Relaxed structures: Zn4VN4

Hydrostatic pressure was applied to Zn4VN4. The atoms and the lattice relaxed at each pressure.

Zn4VN4 (P-43m), spin-polarized, unstable to distortion according to a learned potential, relaxed in PBEsol (VASP):
{"group": "P-43m", "cell": {"a": 4.695}, "sites": [["N", "4e", 0.2645, 0.2645, 0.2645], ["V", "1b", 0.5, 0.5, 0.5], ["Zn", "1a", 0, 0, 0], ["Zn", "3d", 0, 0, 0.5]]}

Zn4VN4 (P-43m), at 2.5 GPa, spin-polarized, relaxed in PBEsol (VASP):
{"group": "P-43m", "cell": {"a": 4.672}, "sites": [["N", "4e", 0.2642, 0.2642, 0.2642], ["V", "1b", 0.5, 0.5, 0.5], ["Zn", "1a", 0, 0, 0], ["Zn", "3d", 0, 0, 0.5]]}

Zn4VN4 (P-43m), at 5 GPa, spin-polarized, relaxed in PBEsol (VASP):
{"group": "P-43m", "cell": {"a": 4.651}, "sites": [["N", "4e", 0.2641, 0.2641, 0.2641], ["V", "1b", 0.5, 0.5, 0.5], ["Zn", "1a", 0, 0, 0], ["Zn", "3d", 0, 0, 0.5]]}

Zn4VN4 (P-43m), at 10 GPa, spin-polarized, relaxed in PBEsol (VASP):
{"group": "P-43m", "cell": {"a": 4.613}, "sites": [["N", "4e", 0.2637, 0.2637, 0.2637], ["V", "1b", 0.5, 0.5, 0.5], ["Zn", "1a", 0, 0, 0], ["Zn", "3d", 0, 0, 0.5]]}
